Relaxed structures: Zr4CuC2N

One point defect at a time was put into Zr4CuC2N: C vacancy; N-on-C antisite; C-on-N antisite. The perfect cell has 32 atoms. Its lattice was held, and the atoms relaxed.

Zr4CuC2N (R-3m), relaxed in PBEsol:
{"group": "R-3m", "cell": {"a": 3.298, "c": 35.299}, "sites": [["C", "6c", 0, 0, 0.2424], ["Cu", "3a", 0, 0, 0], ["N", "3b", 0, 0, 0.5], ["Zr", "6c", 0, 0, 0.1296], ["Zr", "6c", 0, 0, 0.3895]]}

A neutral C vacancy in Zr4CuC2N (R-3m), 32-atom cell, relaxed in r2SCAN (doubtful: the cells may differ in a second way, such as a distortion that only some of them made, so their differences needn't come from the stated change):
{"group": "R3m", "cell": {"a": 6.635, "c": 35.748}, "sites": [["C", "3a", 0, 0, 0.2431], ["C", "9b", 0.1676, 0.3353, 0.0917], ["C", "9b", 0.1681, 0.3362, 0.575], ["Cu", "3a", 0, 0, 0.0007], ["Cu", "9b", 0.195, 0.39, 0.3336], ["N", "3a", 0, 0, 0.499], ["N", "9b", 0.0028, 0.5014, 0.4998], ["Zr", "3a", 0, 0, 0.1289], ["Zr", "3a", 0, 0, 0.3876], ["Zr", "3a", 0, 0, 0.6077], ["Zr", "3a", 0, 0, 0.8705], ["Zr", "9b", 0.0007, 0.5004, 0.6115], ["Zr", "9b", 0.0038, 0.5019, 0.8709], ["Zr", "9b", 0.0123, 0.5062, 0.1302], ["Zr", "9b", 0.1717, 0.3433, 0.7224]]}

A neutral C vacancy in Zr4CuC2N (R-3m), 32-atom cell, relaxed in PBEsol (doubtful: the cells may differ in a second way, such as a distortion that only some of them made, so their differences needn't come from the stated change):
{"group": "R3m", "cell": {"a": 6.596, "c": 35.299}, "sites": [["C", "3a", 0, 0, 0.7566], ["C", "9b", 0.0027, 0.5014, 0.2422], ["C", "9b", 0.0029, 0.5014, 0.7579], ["Cu", "3a", 0, 0, 0.9993], ["Cu", "9b", 0.0567, 0.5283, 0.9998], ["N", "3a", 0, 0, 0.5007], ["N", "9b", 0.1684, 0.3368, 0.8336], ["Zr", "3a", 0, 0, 0.13], ["Zr", "3a", 0, 0, 0.3925], ["Zr", "3a", 0, 0, 0.6125], ["Zr", "3a", 0, 0, 0.8706], ["Zr", "9b", 0.0095, 0.5047, 0.6106], ["Zr", "9b", 0.167, 0.334, 0.722], ["Zr", "9b", 0.1685, 0.337, 0.4629], ["Zr", "9b", 0.1729, 0.3458, 0.2028]]}

A neutral N-on-C antisite in Zr4CuC2N (R-3m), 32-atom cell, relaxed in r2SCAN (doubtful: the cells may differ in a second way, such as a distortion that only some of them made, so their differences needn't come from the stated change):
{"group": "R3m", "cell": {"a": 6.635, "c": 35.748}, "sites": [["C", "3a", 0, 0, 0.2426], ["C", "9b", 0.1679, 0.3358, 0.5748], ["C", "9b", 0.1681, 0.3361, 0.0914], ["Cu", "3a", 0, 0, 0.0013], ["Cu", "9b", 0.1941, 0.3882, 0.3334], ["N", "3a", 0, 0, 0.4992], ["N", "3a", 0, 0, 0.7598], ["N", "9b", 0.0008, 0.5004, 0.4997], ["Zr", "3a", 0, 0, 0.129], ["Zr", "3a", 0, 0, 0.3862], ["Zr", "3a", 0, 0, 0.608], ["Zr", "3a", 0, 0, 0.8712], ["Zr", "9b", 0.0002, 0.5001, 0.612], ["Zr", "9b", 0.0015, 0.5007, 0.3899], ["Zr", "9b", 0.002, 0.501, 0.8711], ["Zr", "9b", 0.0034, 0.5017, 0.1286]]}

A neutral N-on-C antisite in Zr4CuC2N (R-3m), 32-atom cell, relaxed in PBEsol (doubtful: the cells may differ in a second way, such as a distortion that only some of them made, so their differences needn't come from the stated change):
{"group": "R3m", "cell": {"a": 6.596, "c": 35.299}, "sites": [["C", "3a", 0, 0, 0.757], ["C", "9b", 0.0031, 0.5016, 0.758], ["C", "9b", 0.0035, 0.5017, 0.2425], ["Cu", "3a", 0, 0, 0.9987], ["Cu", "9b", 0.0542, 0.5271, 0], ["N", "3a", 0, 0, 0.2409], ["N", "3a", 0, 0, 0.5007], ["N", "9b", 0.1669, 0.3337, 0.8336], ["Zr", "3a", 0, 0, 0.1292], ["Zr", "3a", 0, 0, 0.3922], ["Zr", "3a", 0, 0, 0.6139], ["Zr", "3a", 0, 0, 0.8706], ["Zr", "9b", 0.0001, 0.5, 0.3882], ["Zr", "9b", 0.1676, 0.3351, 0.943], ["Zr", "9b", 0.1676, 0.3353, 0.4627], ["Zr", "9b", 0.1682, 0.3364, 0.2044]]}

A neutral C-on-N antisite in Zr4CuC2N (R-3m), 32-atom cell, relaxed in r2SCAN:
{"group": "R-3m", "cell": {"a": 6.635, "c": 35.748}, "sites": [["C", "3b", 0, 0, 0.5], ["C", "6c", 0, 0, 0.243], ["C", "18h", 0.0016, 0.5008, 0.7575], ["Cu", "3a", 0, 0, 0], ["Cu", "9e", 0, 0.5, 0], ["N", "9d", 0, 0.5, 0.5], ["Zr", "6c", 0, 0, 0.1295], ["Zr", "6c", 0, 0, 0.3896], ["Zr", "18h", 0, 0.5, 0.1299], ["Zr", "18h", 0.0001, 0.5001, 0.3893]]}

A neutral C-on-N antisite in Zr4CuC2N (R-3m), 32-atom cell, relaxed in PBEsol:
{"group": "R-3m", "cell": {"a": 6.596, "c": 35.299}, "sites": [["C", "3b", 0, 0, 0.5], ["C", "6c", 0, 0, 0.2433], ["C", "18h", 0.0011, 0.5005, 0.757], ["Cu", "3a", 0, 0, 0], ["Cu", "9e", 0, 0.5, 0], ["N", "9d", 0, 0.5, 0.5], ["Zr", "6c", 0, 0, 0.1302], ["Zr", "6c", 0, 0, 0.39], ["Zr", "18h", 0.0002, 0.5001, 0.6104], ["Zr", "18h", 0.0006, 0.5003, 0.8698]]}
